Relaxed structures from a DFT study of the etch step SF6(g) → 5 F (each on 3 Nb) + SF (on 3 Nb) (SF6 breaking its S-F bond) on bare Nb(110)

They can include metastable forms and reference structures, such as a clean host or a free molecule. Learned potentials proposed many of the starting structures, and made any amorphous part.

A slab (F6Nb64S), relaxed in r2SCAN+rVV10 with the first 32 atoms held:
71
Lattice="11.4108 0 0 -3.8036 10.7582 0 0 0 25" pbc="T T F"
Nb 0.951 1.345 6
Nb 3.804 1.345 6
Nb 6.656 1.345 6
Nb 9.509 1.345 6
Nb 0 4.034 6
Nb 2.853 4.034 6
Nb 5.705 4.034 6
Nb 8.558 4.034 6
Nb -0.951 6.724 6
Nb 1.902 6.724 6
Nb 4.755 6.724 6
Nb 7.607 6.724 6
Nb -1.902 9.413 6
Nb 0.951 9.413 6
Nb 3.804 9.413 6
Nb 6.656 9.413 6
Nb 0 0 8.329
Nb 2.853 0 8.329
Nb 5.705 0 8.329
Nb 8.558 0 8.329
Nb -0.951 2.69 8.329
Nb 1.902 2.69 8.329
Nb 4.755 2.69 8.329
Nb 7.607 2.69 8.329
Nb -1.902 5.379 8.329
Nb 0.951 5.379 8.329
Nb 3.804 5.379 8.329
Nb 6.656 5.379 8.329
Nb -2.853 8.069 8.329
Nb 0 8.069 8.329
Nb 2.853 8.069 8.329
Nb 5.705 8.069 8.329
Nb 0.952 1.344 10.663
Nb 3.804 1.344 10.662
Nb 6.656 1.345 10.662
Nb 9.509 1.345 10.663
Nb -0.001 4.035 10.663
Nb 2.855 4.034 10.665
Nb 5.707 4.033 10.664
Nb 8.558 4.034 10.663
Nb -0.952 6.725 10.663
Nb 1.902 6.724 10.666
Nb 4.756 6.722 10.665
Nb 7.608 6.723 10.662
Nb -1.903 9.414 10.663
Nb 0.95 9.414 10.663
Nb 3.803 9.414 10.663
Nb 6.657 9.413 10.663
Nb 0 0 12.899
Nb 2.85 0.001 12.899
Nb 5.704 0.002 12.898
Nb 8.557 0.003 12.897
Nb 1.904 2.686 12.892
Nb 4.757 2.685 12.898
Nb 7.609 2.687 12.899
Nb 10.458 2.688 12.898
Nb 0.943 5.383 12.891
Nb 3.814 5.372 12.899
Nb 6.662 5.377 12.9
Nb 9.506 5.378 12.898
Nb -0.007 8.073 12.897
Nb 2.846 8.075 12.892
Nb 5.711 8.068 12.891
Nb 8.555 8.07 12.901
F 3.724 5.436 16.137
F 1.525 5.719 16.407
F 2.88 7.492 16.355
S 2.811 6.164 17.21
F 4.097 6.607 17.999
F 2.745 4.837 18.051
F 1.902 6.89 18.267

A slab (F6Nb64S), relaxed in r2SCAN+rVV10 with the first 32 atoms held:
71
Lattice="11.4108 0 0 -3.8036 10.7582 0 0 0 25" pbc="T T F"
Nb 0.951 1.345 6
Nb 3.804 1.345 6
Nb 6.656 1.345 6
Nb 9.509 1.345 6
Nb 0 4.034 6
Nb 2.853 4.034 6
Nb 5.705 4.034 6
Nb 8.558 4.034 6
Nb -0.951 6.724 6
Nb 1.902 6.724 6
Nb 4.755 6.724 6
Nb 7.607 6.724 6
Nb -1.902 9.413 6
Nb 0.951 9.413 6
Nb 3.804 9.413 6
Nb 6.656 9.413 6
Nb 0 0 8.329
Nb 2.853 0 8.329
Nb 5.705 0 8.329
Nb 8.558 0 8.329
Nb -0.951 2.69 8.329
Nb 1.902 2.69 8.329
Nb 4.755 2.69 8.329
Nb 7.607 2.69 8.329
Nb -1.902 5.379 8.329
Nb 0.951 5.379 8.329
Nb 3.804 5.379 8.329
Nb 6.656 5.379 8.329
Nb -2.853 8.069 8.329
Nb 0 8.069 8.329
Nb 2.853 8.069 8.329
Nb 5.705 8.069 8.329
Nb 0.951 1.345 10.663
Nb 3.803 1.345 10.663
Nb 6.656 1.345 10.662
Nb 9.509 1.345 10.662
Nb 0 4.035 10.662
Nb 2.853 4.035 10.664
Nb 5.706 4.034 10.664
Nb 8.559 4.033 10.662
Nb -0.951 6.724 10.661
Nb 1.9 6.726 10.665
Nb 4.754 6.723 10.666
Nb 7.609 6.723 10.662
Nb -1.903 9.414 10.663
Nb 0.949 9.414 10.664
Nb 3.802 9.414 10.664
Nb 6.657 9.414 10.662
Nb 0 0.003 12.898
Nb 2.848 0.003 12.899
Nb 5.704 0 12.898
Nb 8.558 0.002 12.895
Nb -0.95 2.689 12.897
Nb 1.9 2.689 12.896
Nb 4.756 2.687 12.896
Nb 7.608 2.69 12.898
Nb -1.902 5.379 12.898
Nb 0.945 5.38 12.891
Nb 3.805 5.377 12.897
Nb 6.667 5.373 12.894
Nb -2.85 8.069 12.898
Nb -0.007 8.071 12.899
Nb 2.844 8.076 12.898
Nb 5.711 8.069 12.886
F 3.887 5.616 16.159
F 3.136 7.719 16.27
F 5.314 7.298 16.506
S 4 6.791 17.219
F 2.685 6.282 17.915
F 4.861 5.864 18.151
F 4.11 7.96 18.263
